Relaxed point defects in LaBiO3 (R3c)

Each is one defect in a periodic cell, named by the atoms that it adds and removes. Nearby atoms may have rearranged, and its site needn't be the most stable one. Unless it was free, the lattice is the bulk crystal's, which may come from another functional.

One interstitial F atom (Bi12FLa12O36, charge -1), loosely relaxed in r2SCAN:
61
Lattice="-3.1715 1.8311 -9.8322 -6.343 -7.3243 -4.9161 -9.5145 5.4932 0" pbc="T T T"
O -13.585 -1.466 -13.013
O -17.343 -0.12 -13.002
O -10.311 -4.059 -12.944
La -9.5 -1.855 -12.441
Bi -12.675 -0.021 -11.639
O -14.237 3.399 -10.791
O -8.8 -0.252 -10.739
O -11.203 -1.933 -10.578
O -11.691 2.246 -10.635
O -8.568 -3.217 -10.519
O -15.072 -0.361 -10.513
La -9.486 1.853 -9.957
La -12.656 -3.672 -9.896
La -15.825 1.809 -9.95
F -6.683 -1.246 -9.296
Bi -12.695 3.641 -9.227
Bi -9.504 -1.76 -9.147
Bi -6.34 3.595 -8.976
O -13.459 -2.15 -8.082
O -10.487 0.434 -8.114
O -10.324 3.349 -8.081
O -7.3 -4.98 -8.03
O -10.929 -3.597 -7.993
O -4.072 0.335 -7.975
O -7.885 1.697 -8.008
O -14.337 1.922 -8.041
La -12.784 0.065 -7.524
La -9.5 5.486 -7.476
La -6.421 -0.062 -7.268
O -7.8 -2.118 -7.109
Bi -12.644 -3.556 -6.574
Bi -9.593 1.837 -6.624
Bi -3.165 1.767 -6.583
Bi -6.481 -3.708 -6.44
O -11.695 -1.383 -5.719
O -11.987 1.476 -5.667
O -14.337 -0.209 -5.636
O -8.624 4.028 -5.558
O -11.189 5.41 -5.619
O -8.638 -4.161 -5.451
O -5.432 1.48 -5.45
O -5.502 -1.43 -5.436
O -8.041 0.217 -5.338
La -9.366 -1.836 -5.162
La -12.718 3.657 -5.036
Bi -12.629 -0.067 -4.211
Bi -9.547 5.432 -4.145
Bi -6.291 0.037 -3.981
O -10.286 -0.384 -3.251
O -10.948 3.547 -3.283
O -4.044 -3.309 -3.194
O -7.832 -1.951 -3.241
O -3.893 -0.33 -3.154
O -7.108 2.29 -3.093
La -9.434 1.778 -2.726
La -3.19 1.838 -2.489
Bi -3.149 -1.915 -1.719
O -8.78 3.342 -0.776
O -2.322 0.342 -0.638
O -4.834 1.819 -0.637
La -9.551 5.456 -0.067

One interstitial F atom (Bi12FLa12O36, charge +1), loosely relaxed in r2SCAN:
61
Lattice="-3.1715 1.8311 -9.8322 -6.343 -7.3243 -4.9161 -9.5145 5.4932 0" pbc="T T T"
Bi -12.581 -3.659 -13.917
O -13.549 -1.507 -13
O -17.288 -0.098 -12.986
O -10.263 -3.999 -12.834
La -9.466 -1.824 -12.316
Bi -12.702 -0.027 -11.611
O -14.185 3.32 -10.911
O -11.635 2.228 -10.655
O -15.101 -0.484 -10.579
O -11.233 -1.818 -10.424
O -8.731 -0.349 -10.427
O -8.635 -3.151 -10.254
La -15.806 1.741 -10.051
La -9.411 1.867 -9.926
La -12.688 7.273 -9.834
Bi -12.732 3.547 -9.277
Bi -9.602 -1.727 -8.99
F -6.205 -1.549 -8.969
O -10.436 0.132 -8.183
O -14.175 1.681 -8.249
O -7.252 -5.049 -8.111
O -10.357 3.217 -8.088
O -10.805 -3.345 -8.005
O -13.547 -2.225 -8.032
O -4.076 0.405 -7.942
O -7.866 1.785 -7.948
La -12.722 -0.046 -7.518
La -9.524 5.435 -7.516
La -9.507 -5.451 -7.413
O -8.332 -1.734 -7.347
La -6.435 -0.002 -7.263
Bi -6.281 -3.872 -6.575
Bi -12.728 -3.577 -6.497
Bi -3.158 1.746 -6.54
Bi -9.527 1.882 -6.545
O -14.584 0.006 -5.707
O -11.994 1.449 -5.652
O -11.197 5.305 -5.666
O -11.82 -1.418 -5.626
O -8.655 3.851 -5.551
O -8.475 -4.107 -5.492
O -5.553 -1.446 -5.459
O -5.362 1.485 -5.407
O -8.021 0.262 -5.22
La -9.378 -1.833 -5.143
La -3.235 -1.864 -5.015
La -6.298 3.63 -4.954
Bi -9.579 5.385 -4.167
Bi -12.548 -0.03 -4.124
Bi -6.247 0.006 -3.956
O -10.379 -0.385 -3.286
O -10.913 3.476 -3.259
O -7.822 -1.932 -3.152
O -4.038 -3.275 -3.088
O -3.786 -0.356 -3.1
O -6.954 2.267 -3.076
La -9.33 1.737 -2.761
Bi -2.981 -1.923 -1.709
O -8.673 3.326 -0.788
O -2.216 0.399 -0.672
O -4.763 1.853 -0.645

One interstitial F atom (Bi12FLa12O36, atomic moments summing to 0.9 μB), loosely relaxed in r2SCAN:
61
Lattice="-3.1715 1.8311 -9.8322 -6.343 -7.3243 -4.9161 -9.5145 5.4932 0" pbc="T T T"
Bi -12.574 -3.686 -13.894
O -13.54 -1.505 -12.987
O -17.29 -0.11 -12.983
O -10.264 -4.021 -12.866
La -9.468 -1.833 -12.325
Bi -12.671 -0.069 -11.577
O -14.197 3.334 -10.886
O -11.637 2.233 -10.645
O -11.307 -1.821 -10.529
O -15.073 -0.475 -10.546
O -8.707 -0.302 -10.527
O -8.6 -3.183 -10.38
La -15.803 1.744 -10.058
La -9.417 1.864 -9.933
La -12.68 7.269 -9.852
Bi -12.717 3.576 -9.273
Bi -9.544 -1.73 -8.997
F -6.339 -1.503 -9.045
O -14.216 1.71 -8.213
O -7.28 -4.998 -8.107
O -10.426 0.303 -8.133
O -10.33 3.27 -8.081
O -10.889 -3.503 -7.967
O -13.504 -2.211 -8.042
O -4.07 0.383 -7.944
O -7.853 1.756 -7.946
La -12.728 -0.022 -7.533
La -9.504 5.44 -7.486
La -9.502 -5.476 -7.396
O -8.235 -1.791 -7.241
La -6.426 -0.022 -7.24
Bi -6.302 -3.854 -6.56
Bi -9.56 1.84 -6.586
Bi -12.653 -3.584 -6.528
Bi -3.15 1.753 -6.544
O -11.777 -1.406 -5.672
O -14.576 -0.02 -5.745
O -12.001 1.457 -5.665
O -11.188 5.335 -5.638
O -8.486 -4.133 -5.459
O -8.642 3.905 -5.529
O -5.538 -1.441 -5.433
O -5.369 1.477 -5.404
O -8.025 0.27 -5.201
La -9.356 -1.831 -5.115
La -3.222 -1.852 -5.005
La -6.302 3.626 -4.958
Bi -12.531 -0.041 -4.148
Bi -9.557 5.378 -4.148
Bi -6.253 0.026 -3.937
O -10.409 -0.371 -3.293
O -10.916 3.48 -3.269
O -7.819 -1.916 -3.154
O -4.021 -3.3 -3.107
O -3.795 -0.364 -3.097
O -7.007 2.256 -3.064
La -9.352 1.73 -2.765
Bi -3.011 -1.944 -1.697
O -8.745 3.319 -0.781
O -2.229 0.371 -0.651
O -4.76 1.842 -0.626
